Relaxed crystal structures

Te (P3121), relaxed in PBE:
{"group": "P3_121", "cell": {"a": 4.517, "c": 5.958}, "sites": [["Te", "3a", 0.2683, 0, "1/3"]]}

Te (Im-3m), relaxed in PBE:
{"group": "Im-3m", "cell": {"a": 3.851}, "sites": [["Te", "2a", 0, 0, 0]]}

Te (Pm-3m), relaxed in PBE:
{"group": "Pm-3m", "cell": {"a": 3.2}, "sites": [["Te", "1a", 0, 0, 0]]}

Te (Cmmm), relaxed in PBE:
{"group": "Cmmm", "cell": {"a": 4.44, "b": 4.62, "c": 3.193}, "sites": [["Te", "2a", 0, 0, 0]]}

Te (P6/mmm), relaxed in PBE:
{"group": "P6/mmm", "cell": {"a": 3.401, "c": 3.105}, "sites": [["Te", "1a", 0, 0, 0]]}

Te (I4/mmm), relaxed in PBE:
{"group": "I4/mmm", "cell": {"a": 3.197, "c": 19.106}, "sites": [["Te", "2a", 0, 0, 0], ["Te", "4e", 0, 0, 0.1617]]}

Te (I4/mmm), relaxed in PBE:
{"group": "I4/mmm", "cell": {"a": 3.191, "c": 12.639}, "sites": [["Te", "4e", 0, 0, 0.12]]}

Te (I41/amd), relaxed in PBE:
{"group": "I4_1/amd", "origin": 1, "cell": {"a": 6.381, "c": 3.16}, "sites": [["Te", "4a", 0, 0, 0]]}

Te (R-3m), relaxed in PBE:
{"group": "R-3m", "cell": {"a": 4.566, "c": 5.445}, "sites": [["Te", "3a", 0, 0, 0]]}

Te (F222), relaxed in PBE:
{"group": "F222", "cell": {"a": 4.598, "b": 13.59, "c": 19.119}, "sites": [["Te", "4a", 0, 0, 0], ["Te", "8f", 0, 0.3337, 0], ["Te", "8g", 0, 0, 0.1605], ["Te", "16k", 0.0426, 0.1671, 0.6607]]}

Te (I41/acd), relaxed in PBE:
{"group": "I4_1/acd", "origin": 2, "cell": {"a": 10.94, "c": 4.531}, "sites": [["Te", "16f", 0.1308, 0.3808, 0.125]]}

Te (I4/mcm), relaxed in PBE:
{"group": "I4/mcm", "cell": {"a": 8.958, "c": 15.582}, "sites": [["Te", "8h", 0.1474, 0.6474, 0], ["Te", "16l", 0.2298, 0.7298, 0.3522], ["Te", "8f", 0, 0, 0.159]]}

Te (I4/mmm), relaxed in PBE:
{"group": "I4/mmm", "cell": {"a": 3.168, "c": 26.241}, "sites": [["Te", "4e", 0, 0, 0.0589], ["Te", "4e", 0, 0, 0.1817]]}
